Relaxed structures: P42/mnm MgF2(110) on I4/mmm XeF2(101)

4 cells of MgF2(110) on 5 of XeF2(101), with [1-11] along [1-3-1]; the film is strained by +4.5% and +2.0% in the plane and −0.9% along its normal. The learned potential PET-MAD placed the film on the substrate, for up to three pairs of terminations. DFT then relaxed up to 6 Å on each side of the interface, with the rest of the substrate held and the rest of the film rigid, and the same atoms of each slab alone.

The interface (156 F, 48 Mg and 30 Xe atoms), relaxed in r2SCAN+rVV10:
234
Lattice="6.169 4.0714 0 -8.2253 8.1428 0 0 0 53.76" pbc="T T F"
F -2.081 3.409 6.655
F 2.031 3.409 6.655
F -4.138 7.48 6.655
F -0.025 7.48 6.655
F -2.081 11.552 6.655
Xe 2.036 1.685 7.712
Xe -4.133 5.757 7.712
Xe -0.021 5.757 7.712
Xe 4.092 5.757 7.712
Xe -2.077 9.828 7.712
F -0.015 4.013 8.754
F 4.098 4.013 8.754
F -6.184 8.084 8.754
F -2.071 8.084 8.754
F 2.041 8.084 8.754
F -0.006 1.534 10.27
F -2.062 5.605 10.27
F 2.05 5.605 10.27
F -4.119 9.677 10.27
F -0.006 9.677 10.27
Xe -2.061 3.882 11.342
Xe 2.052 3.882 11.342
Xe -4.117 7.954 11.342
Xe -0.005 7.954 11.342
Xe -2.061 12.025 11.342
F -2.056 2.16 12.406
F 2.056 2.16 12.406
F -4.113 6.231 12.406
F 0 6.231 12.406
F -2.056 10.303 12.406
F 0 3.657 13.912
F 4.113 3.657 13.912
F -6.169 7.728 13.912
F -2.056 7.728 13.912
F 2.056 7.728 13.912
Xe 0 1.911 14.934
Xe -2.056 5.983 14.934
Xe 2.056 5.983 14.934
Xe -4.113 10.054 14.934
Xe 0 10.054 14.934
F 0 0.166 15.955
F -2.056 4.237 15.955
F 2.056 4.237 15.955
F -4.113 8.309 15.955
F 0 8.309 15.955
F 2.056 1.663 17.462
F -4.113 5.734 17.462
F 0 5.734 17.462
F 4.113 5.734 17.462
F -2.056 9.806 17.462
Xe 0 3.989 18.483
Xe 4.113 3.989 18.483
Xe -6.169 8.06 18.483
Xe -2.056 8.06 18.483
Xe 2.056 8.06 18.483
F 0 2.243 19.505
F -6.169 6.314 19.505
F -2.056 6.314 19.505
F 2.056 6.314 19.505
F -4.113 10.386 19.505
F -2.056 3.74 21.012
F 2.056 3.74 21.012
F -4.113 7.811 21.012
F 0 7.811 21.012
F -2.056 11.883 21.012
Xe -0.002 6.084 22.046
Xe 4.066 6.061 22.027
Xe 2.09 2.032 22.069
Xe -4.134 6.119 22.104
Xe -2.036 10.169 22.067
F 3.981 4.314 22.999
F 0.003 4.344 23.06
F -2.012 8.432 23.073
F -6.064 8.459 23.129
F -4.177 4.435 23.205
F -0.162 1.4 24.411
F 2.016 5.797 24.456
F -1.67 6.216 24.948
F -3.491 10.388 24.991
F -0.618 9.747 25.378
Xe -1.891 4.323 25.621
Xe -3.715 8.531 25.738
Xe 2.082 4.531 25.975
Xe 0.767 0.845 26.065
F -2.057 2.398 26.109
F -4.088 6.681 26.435
Xe 0.23 8.36 26.491
F 2.023 3.315 27.629
F 1.225 6.928 27.619
F -6.241 8.504 27.665
F -1.292 3.278 28.426
F 5.296 4.232 28.412
F -1.783 6.328 28.385
F -2.349 9.342 28.388
F -3.722 4.509 29.536
F 2.96 5.469 29.509
F -4.258 7.491 29.526
Mg -1.149 1.712 29.58
F 3.473 2.346 29.614
Mg -1.605 4.789 29.582
F 0.451 5.067 29.627
Mg -2.169 7.815 29.581
F -0.079 8.178 29.642
Mg -2.703 10.839 29.592
F 0.899 2 29.69
Mg 1.959 3.711 29.676
Mg 1.447 6.808 29.665
F -6.79 7.02 29.734
Mg -5.836 8.798 29.679
Mg -5.227 5.797 29.814
F -1.443 3.241 30.924
F 5.249 4.239 30.921
F -1.931 6.295 30.915
F -2.461 9.306 30.923
F 1.983 3.75 31.626
F 1.469 6.812 31.619
F -5.749 8.811 31.635
F -5.189 5.781 31.699
F 0.185 1.914 32.884
Mg 2.215 2.213 32.902
Mg -1.386 3.234 32.883
Mg 5.292 4.249 32.882
F -2.951 4.554 32.917
F -0.324 4.973 32.881
Mg 1.705 5.268 32.905
F 3.725 5.572 32.909
Mg -1.902 6.288 32.886
Mg -5.5 7.311 32.939
F -3.469 7.605 32.917
F -0.837 8.019 32.889
Mg 1.195 8.312 32.938
Mg -2.419 9.337 32.886
F -3.987 10.654 32.907
F -1.36 11.068 32.892
F 1.954 3.74 34.168
F -5.243 5.776 34.168
F 1.44 6.793 34.168
F -5.757 8.829 34.168
F -1.385 3.232 34.864
F 5.298 4.25 34.864
F -1.899 6.286 34.864
F -2.414 9.339 34.864
Mg -1.13 1.705 36.124
F 0.902 2.013 36.125
F 3.524 2.416 36.125
Mg 1.955 3.742 36.124
F -3.673 4.452 36.125
Mg -1.644 4.758 36.124
F 0.388 5.067 36.125
F 3.01 5.47 36.125
Mg -5.242 5.778 36.124
Mg 1.441 6.796 36.124
F -6.809 7.102 36.125
F -4.187 7.505 36.125
Mg -2.158 7.812 36.124
F -0.126 8.12 36.125
Mg -5.756 8.832 36.124
Mg -2.672 10.865 36.124
F -1.387 3.231 37.383
F 5.296 4.249 37.383
F -1.901 6.285 37.383
F -2.416 9.338 37.383
F 1.956 3.741 38.08
F -5.241 5.777 38.08
F 1.442 6.794 38.08
F -5.755 8.83 38.08
F 0.182 1.907 39.341
Mg 2.212 2.214 39.34
Mg -1.386 3.233 39.339
Mg 5.297 4.251 39.339
F -2.954 4.558 39.34
F -0.332 4.961 39.341
Mg 1.697 5.267 39.34
F 3.729 5.576 39.34
Mg -1.9 6.287 39.339
Mg -5.5 7.303 39.34
F -3.468 7.611 39.34
F -0.846 8.014 39.341
Mg 1.183 8.321 39.34
Mg -2.414 9.34 39.339
F -3.982 10.665 39.34
F -1.36 11.068 39.341
F 1.954 3.74 40.599
F -5.243 5.776 40.599
F 1.44 6.793 40.599
F -5.757 8.829 40.599
F -1.385 3.232 41.295
F 5.298 4.25 41.295
F -1.899 6.286 41.295
F -2.414 9.339 41.295
Mg -1.128 1.705 42.531
Mg -1.643 4.759 42.531
Mg -2.157 7.812 42.531
Mg -2.671 10.866 42.531
F 0.896 2.008 42.572
F 3.533 2.422 42.57
Mg 1.956 3.742 42.602
F -3.664 4.458 42.57
F 0.382 5.061 42.572
F 3.019 5.476 42.57
Mg -5.241 5.778 42.602
Mg 1.442 6.796 42.602
F -6.815 7.097 42.572
F -4.178 7.511 42.57
F -0.132 8.115 42.572
Mg -5.755 8.831 42.602
F -1.388 3.23 43.811
F 5.295 4.248 43.811
F -1.902 6.284 43.811
F -2.417 9.338 43.811
F 1.955 3.741 44.565
F -5.242 5.777 44.565
F 1.441 6.795 44.565
F -5.756 8.831 44.565
Mg -1.386 3.234 45.723
Mg 5.297 4.251 45.723
Mg -1.901 6.287 45.723
Mg -2.415 9.341 45.723
F 0.11 1.903 45.922
F -2.88 4.563 45.915
F -0.404 4.956 45.922
F 3.803 5.581 45.915
F -3.394 7.616 45.915
F -0.918 8.01 45.922
F -3.908 10.67 45.915
F -1.432 11.063 45.922
Mg 2.213 2.215 45.955
Mg 1.699 5.269 45.955
Mg -5.498 7.305 45.955
Mg 1.185 8.322 45.955
F 1.952 3.741 47.079
F -5.245 5.777 47.079
F 1.438 6.794 47.079
F -5.759 8.83 47.079

The strained slab of P42/mnm MgF2(110) alone (96 F and 48 Mg atoms), relaxed in r2SCAN+rVV10:
144
Lattice="6.169 4.0714 0 -8.2253 8.1428 0 0 0 32" pbc="T T F"
F -1.391 3.24 6.664
F 5.293 4.258 6.664
F -1.905 6.293 6.664
F -2.418 9.347 6.665
Mg -1.134 1.713 7.772
F 0.97 2.026 7.822
F 3.445 2.418 7.822
F -3.752 4.454 7.822
Mg -1.648 4.766 7.772
F 0.456 5.079 7.823
F 2.931 5.471 7.823
F -6.741 7.115 7.822
F -4.266 7.507 7.822
Mg -2.162 7.82 7.772
F -0.058 8.133 7.822
Mg -2.676 10.874 7.773
Mg 1.951 3.749 8.007
Mg -5.246 5.784 8.007
Mg 1.437 6.802 8.007
Mg -5.761 8.838 8.007
F -1.391 3.239 9.175
F 5.292 4.258 9.176
F -1.905 6.293 9.175
F -2.419 9.347 9.175
F 1.952 3.749 9.923
F -5.246 5.784 9.922
F 1.438 6.802 9.922
F -5.76 8.838 9.923
Mg -1.39 3.24 11.134
Mg 5.293 4.258 11.134
Mg -1.904 6.293 11.134
Mg -2.418 9.347 11.134
F 0.185 1.921 11.167
Mg 2.208 2.222 11.201
F -2.966 4.559 11.168
F -0.329 4.974 11.166
Mg 1.694 5.275 11.201
F 3.717 5.577 11.167
Mg -5.503 7.311 11.201
F -3.48 7.612 11.169
F -0.843 8.028 11.166
Mg 1.18 8.329 11.201
F -3.994 10.666 11.168
F -1.357 11.081 11.167
F 1.951 3.748 12.437
F -5.246 5.784 12.437
F 1.437 6.802 12.437
F -5.76 8.838 12.437
F -1.389 3.24 13.133
F 5.294 4.258 13.133
F -1.903 6.294 13.133
F -2.417 9.347 13.133
Mg -1.133 1.713 14.393
F 0.898 2.022 14.394
F 3.521 2.425 14.394
Mg 1.952 3.751 14.393
F -3.676 4.46 14.394
Mg -1.647 4.767 14.393
F 0.384 5.075 14.394
F 3.007 5.478 14.394
Mg -5.245 5.786 14.393
Mg 1.438 6.804 14.393
F -6.813 7.111 14.394
F -4.191 7.514 14.394
Mg -2.161 7.82 14.393
F -0.13 8.129 14.394
Mg -5.759 8.84 14.393
Mg -2.675 10.874 14.393
F -1.391 3.239 15.652
F 5.292 4.257 15.652
F -1.905 6.293 15.652
F -2.419 9.346 15.652
F 1.953 3.749 16.348
F -5.244 5.785 16.348
F 1.439 6.803 16.348
F -5.758 8.838 16.348
F 0.179 1.916 17.609
Mg 2.208 2.222 17.608
Mg -1.39 3.242 17.608
Mg 5.294 4.26 17.608
F -2.957 4.566 17.609
F -0.335 4.969 17.609
Mg 1.694 5.276 17.608
F 3.726 5.584 17.609
Mg -1.904 6.295 17.608
Mg -5.503 7.311 17.608
F -3.471 7.62 17.609
F -0.849 8.023 17.609
Mg 1.18 8.329 17.608
Mg -2.418 9.349 17.608
F -3.985 10.673 17.609
F -1.363 11.076 17.609
F 1.951 3.748 18.867
F -5.246 5.784 18.867
F 1.437 6.802 18.867
F -5.76 8.838 18.867
F -1.389 3.24 19.564
F 5.294 4.258 19.564
F -1.903 6.294 19.564
F -2.417 9.347 19.564
Mg -1.132 1.713 20.799
F 0.893 2.016 20.84
F 3.529 2.43 20.838
F -3.668 4.466 20.838
Mg -1.646 4.767 20.799
F 0.379 5.069 20.84
F 3.015 5.484 20.838
F -6.818 7.105 20.84
F -4.182 7.52 20.838
Mg -2.16 7.821 20.799
F -0.135 8.123 20.84
Mg -2.674 10.874 20.799
Mg 1.953 3.75 20.871
Mg -5.244 5.786 20.871
Mg 1.439 6.804 20.871
Mg -5.758 8.839 20.871
F -1.392 3.239 22.079
F 5.291 4.257 22.079
F -1.906 6.292 22.079
F -2.42 9.346 22.079
F 1.952 3.75 22.834
F -5.245 5.785 22.834
F 1.438 6.803 22.834
F -5.759 8.839 22.834
Mg -1.39 3.242 23.992
Mg 5.293 4.26 23.992
Mg -1.904 6.295 23.992
Mg -2.418 9.349 23.992
F 0.107 1.911 24.19
Mg 2.21 2.224 24.223
F -2.884 4.571 24.183
F -0.407 4.964 24.19
Mg 1.696 5.277 24.223
F 3.799 5.589 24.183
Mg -5.502 7.313 24.223
F -3.398 7.625 24.183
F -0.922 8.018 24.19
Mg 1.181 8.331 24.223
F -3.912 10.678 24.183
F -1.436 11.071 24.19
F 1.949 3.749 25.347
F -5.248 5.785 25.347
F 1.435 6.803 25.347
F -5.763 8.838 25.347
